Relaxed structures: I41/amd Sn(100) on I4/mmm ZrAl3(001)

5 cells of Sn(100) on 6 of ZrAl3(001), with [01-2] along [2-10]; the film is strained by +4.0% and −1.0% in the plane and −1.2% along its normal. The learned potential PET-MAD placed the film on the substrate, for up to three pairs of terminations. DFT then relaxed up to 6 Å on each side of the interface, with the rest of the substrate held and the rest of the film rigid, and the same atoms of each slab alone.

The interface (Al72Sn40Zr24), relaxed in r2SCAN+rVV10:
136
Lattice="3.994 7.988 0 -7.988 7.988 0 0 0 40.32" pbc="T T F"
Al -0.006 1.996 7.253
Al -2 3.993 7.254
Al 1.994 3.993 7.254
Al -4 5.99 7.253
Al -0.006 5.99 7.253
Al -5.994 7.987 7.254
Al -2 7.987 7.254
Al 1.994 7.987 7.254
Al -4 9.984 7.253
Al -0.006 9.984 7.253
Al -2 11.981 7.254
Al -4 13.978 7.253
Al -0.005 3.994 9.358
Al -3.999 7.988 9.358
Al -0.005 7.988 9.358
Al 3.989 7.988 9.358
Al -3.999 11.982 9.358
Al -0.005 11.982 9.358
Zr -2.001 5.99 9.454
Zr 1.993 5.99 9.454
Zr -5.995 9.984 9.454
Zr -2.001 9.984 9.454
Zr 1.993 9.984 9.454
Zr -2.001 13.978 9.454
Al -0.003 1.997 11.488
Al -2.001 3.994 11.487
Al 1.994 3.994 11.487
Al -3.997 5.99 11.488
Al -0.004 5.991 11.488
Al -5.995 7.988 11.487
Al -2.001 7.988 11.487
Al 1.993 7.988 11.487
Al -3.998 9.985 11.488
Al -0.004 9.985 11.488
Al -2.001 11.982 11.487
Al -3.998 13.978 11.488
Zr -1.997 1.997 13.506
Zr -5.991 5.991 13.506
Zr -1.997 5.991 13.506
Zr 1.997 5.991 13.506
Zr -5.991 9.985 13.506
Zr -1.997 9.985 13.506
Al 0 0 13.618
Al -3.994 3.994 13.618
Al 0 3.994 13.618
Al -3.994 7.988 13.618
Al 0 7.988 13.618
Al -3.994 11.982 13.618
Al 0 1.997 15.759
Al -1.997 3.994 15.759
Al 1.997 3.994 15.759
Al -3.994 5.991 15.759
Al 0 5.991 15.759
Al -5.991 7.988 15.759
Al -1.997 7.988 15.759
Al 1.997 7.988 15.759
Al -3.994 9.985 15.759
Al 0 9.985 15.759
Al -1.997 11.982 15.759
Al -3.994 13.979 15.759
Al -1.995 1.995 17.892
Al -5.987 5.991 17.892
Al -1.995 5.994 17.909
Al 1.994 5.994 17.902
Al -5.99 9.988 17.898
Al -1.998 9.983 17.902
Zr -0.003 3.994 18
Zr -7.983 7.988 18.002
Zr -3.995 7.987 18.001
Zr 0 7.995 18
Zr -3.99 11.983 18.006
Zr 0.002 11.979 18.013
Al -1.984 4.006 20.046
Al 1.987 4.01 20.039
Al -4.005 9.98 20.046
Al -3.995 13.98 20.038
Al 0.003 2 20.055
Al -3.988 5.995 20.059
Al -0.008 6.012 20.058
Al -5.981 7.969 20.05
Al -2.002 7.995 20.067
Al 1.994 7.989 20.058
Al 0.01 9.97 20.058
Al -1.997 11.98 20.056
Al -2.01 5.999 22.017
Al 2.002 6.021 22.007
Al -6.013 9.988 21.985
Al -2.007 10.003 22.01
Al -1.951 1.99 22.052
Zr -3.961 3.967 22.123
Zr -7.956 7.962 22.13
Zr -4.04 11.983 22.135
Al -1.987 13.94 22.054
Zr 0.005 4.051 22.167
Zr -4.008 7.993 22.207
Zr -0.007 8.005 22.233
Sn 1.692 3.437 24.531
Sn -1.854 3.881 24.506
Sn -4.528 5.618 24.549
Sn -6.02 8.297 24.514
Sn 2.346 8.499 24.537
Sn -0.298 10.091 24.518
Sn -3.477 10.283 24.531
Sn -3.973 13.814 24.474
Sn 0.37 6.137 24.563
Sn -2.208 7.581 24.595
Sn -1.07 1.228 27.434
Sn -4.301 14.069 27.437
Sn 1.468 3.097 27.496
Sn -1.935 4.435 27.461
Sn 0.606 6.179 27.509
Sn -2.633 7.79 27.528
Sn -5.711 7.874 27.469
Sn -0.108 9.511 27.487
Sn -3.449 10.927 27.494
Sn -0.958 12.739 27.452
Sn -1.684 3.668 30.45
Sn 1.271 3.902 30.447
Sn -5.12 5.499 30.447
Sn -2.483 6.863 30.45
Sn 0.472 7.097 30.447
Sn 3.109 8.461 30.45
Sn -5.918 8.694 30.447
Sn -3.282 10.058 30.45
Sn -0.327 10.292 30.447
Sn -4.08 13.254 30.45
Sn -1.262 1.981 33.106
Sn -2.061 5.176 33.106
Sn 0.835 5.612 33.108
Sn -5.555 7.209 33.108
Sn -2.86 8.371 33.106
Sn 0.036 8.807 33.108
Sn -6.354 10.405 33.108
Sn -3.658 11.566 33.106
Sn -0.762 12.002 33.108
Sn -4.457 14.762 33.106

The strained slab of I41/amd Sn(100) alone (Sn40), relaxed in r2SCAN+rVV10:
40
Lattice="3.994 7.988 0 -7.988 7.988 0 0 0 21.6" pbc="T T F"
Sn -3.187 9.631 6.533
Sn -1.53 3.279 6.58
Sn 1.094 4.561 6.597
Sn -5.269 5.833 6.554
Sn 0.378 7.41 6.554
Sn -3.939 12.522 6.592
Sn -0.46 10.854 6.675
Sn 3.159 8.404 6.762
Sn -2.426 6.551 6.888
Sn -5.958 8.761 6.962
Sn -4.369 14.298 9.073
Sn 1.49 2.991 9.204
Sn -0.025 9.116 9.162
Sn -1.927 4.63 9.306
Sn -0.879 12.436 9.336
Sn 0.702 6.034 9.396
Sn -2.825 8.18 9.387
Sn -3.558 11.127 9.364
Sn -1.149 1.681 9.485
Sn -5.636 7.349 9.542
Sn -1.693 3.662 12.308
Sn 1.262 3.895 12.305
Sn -5.128 5.493 12.305
Sn -2.492 6.857 12.308
Sn 0.463 7.091 12.305
Sn 3.1 8.455 12.308
Sn -5.927 8.688 12.305
Sn -3.291 10.052 12.308
Sn -0.336 10.286 12.305
Sn -4.089 13.247 12.308
Sn -1.271 1.974 14.965
Sn -2.07 5.17 14.965
Sn 0.826 5.606 14.966
Sn -5.564 7.203 14.966
Sn -2.869 8.365 14.965
Sn 0.027 8.801 14.966
Sn -6.363 10.398 14.966
Sn -3.667 11.56 14.965
Sn -0.771 11.996 14.966
Sn -4.466 14.755 14.965

The interface (Al72Sn40Zr24), relaxed in r2SCAN+rVV10:
136
Lattice="3.994 7.988 0 -7.988 7.988 0 0 0 40.32" pbc="T T F"
Al -2 5.992 7.209
Al 1.994 5.992 7.209
Al -5.994 9.986 7.209
Al -2 9.986 7.209
Al 1.994 9.986 7.209
Al -2 13.98 7.209
Zr -0.002 3.992 7.381
Zr -3.996 7.986 7.381
Zr -0.001 7.986 7.381
Zr 3.993 7.986 7.381
Zr -3.995 11.98 7.381
Zr -0.001 11.98 7.381
Al 0 1.996 9.335
Al -1.996 3.995 9.336
Al 1.998 3.995 9.336
Al -3.994 5.99 9.335
Al 0 5.99 9.335
Al -5.99 7.989 9.336
Al -1.996 7.989 9.336
Al 1.998 7.989 9.336
Al -3.994 9.984 9.335
Al 0 9.984 9.335
Al -1.996 11.983 9.336
Al -3.994 13.978 9.335
Zr -3.99 3.992 11.352
Zr 0.004 3.992 11.352
Zr -7.984 7.986 11.352
Zr -3.99 7.986 11.352
Zr 0.004 7.986 11.352
Zr -3.99 11.98 11.352
Al -1.994 1.995 11.521
Al -5.988 5.989 11.521
Al -1.994 5.989 11.521
Al 2 5.989 11.521
Al -5.988 9.983 11.521
Al -1.994 9.983 11.521
Al 0 1.997 13.611
Al -1.997 3.994 13.611
Al 1.997 3.994 13.611
Al -3.994 5.991 13.611
Al 0 5.991 13.611
Al -5.991 7.988 13.611
Al -1.997 7.988 13.611
Al 1.997 7.988 13.611
Al -3.994 9.985 13.611
Al 0 9.985 13.611
Al -1.997 11.982 13.611
Al -3.994 13.979 13.611
Al 0 0 15.752
Al -3.994 3.994 15.752
Al 0 3.994 15.752
Al -3.994 7.988 15.752
Al 0 7.988 15.752
Al -3.994 11.982 15.752
Zr -1.997 1.997 15.864
Zr -5.991 5.991 15.864
Zr -1.997 5.991 15.864
Zr 1.997 5.991 15.864
Zr -5.991 9.985 15.864
Zr -1.997 9.985 15.864
Al -0.005 1.993 17.889
Al -2.003 3.991 17.885
Al -4.002 5.986 17.891
Al 0.005 5.996 17.888
Al -5.996 7.984 17.889
Al -1.993 7.993 17.887
Al 1.996 7.988 17.901
Al -3.991 9.989 17.891
Al -0.001 9.984 17.9
Al -5.987 11.986 17.888
Al -1.998 11.981 17.903
Al -3.994 13.977 17.903
Zr -1.999 5.993 19.926
Zr -5.993 9.985 19.93
Zr -1.991 2 19.973
Al -0.004 3.998 19.961
Zr 1.997 5.986 19.976
Al -3.999 7.989 19.966
Al 0.003 7.989 20.013
Al 3.991 7.984 20.023
Zr -2.003 9.978 19.977
Al -3.993 11.982 20.022
Al -0.002 11.978 20.015
Zr -1.998 13.978 19.98
Al 0.002 2.002 22.049
Al 1.962 3.983 22.047
Al -3.987 6.012 22.043
Al -2.011 4.016 22.061
Al -0.02 5.99 22.054
Al -5.989 8.007 22.072
Al -2.001 7.977 22.054
Al 1.992 7.999 22.137
Al -4.01 10.002 22.069
Al -0.002 9.975 22.104
Al -1.975 11.972 22.144
Al -4.003 13.967 22.13
Sn -0.059 3.993 24.228
Sn -3.997 8.055 24.224
Sn -3.401 4.757 24.505
Sn -0.699 7.314 24.516
Sn -7.434 8.644 24.499
Sn -4.68 11.498 24.49
Sn 2.381 6.538 24.63
Sn 1.436 9.665 24.617
Sn -1.596 10.451 24.62
Sn -2.496 13.603 24.622
Sn -4.061 7.811 27.441
Sn 0.6 1.312 27.494
Sn -0.159 4.412 27.452
Sn -3.18 4.597 27.539
Sn -4.821 10.913 27.493
Sn 2.339 6.135 27.563
Sn -1.042 7.651 27.552
Sn 1.547 9.311 27.562
Sn -1.776 10.916 27.56
Sn -2.575 14.068 27.557
Sn 0.01 3.618 30.462
Sn -3.425 5.449 30.459
Sn -0.789 6.813 30.462
Sn 2.166 7.046 30.459
Sn -7.179 8.41 30.462
Sn -4.224 8.644 30.459
Sn -1.587 10.008 30.462
Sn 1.368 10.242 30.459
Sn -5.023 11.839 30.459
Sn -2.386 13.203 30.462
Sn 0.432 1.93 33.119
Sn -3.062 3.964 33.121
Sn -0.366 5.125 33.119
Sn 2.53 5.561 33.121
Sn -3.861 7.159 33.121
Sn -1.165 8.321 33.119
Sn 1.731 8.756 33.121
Sn -4.66 10.354 33.121
Sn -1.964 11.516 33.119
Sn -2.763 14.711 33.119
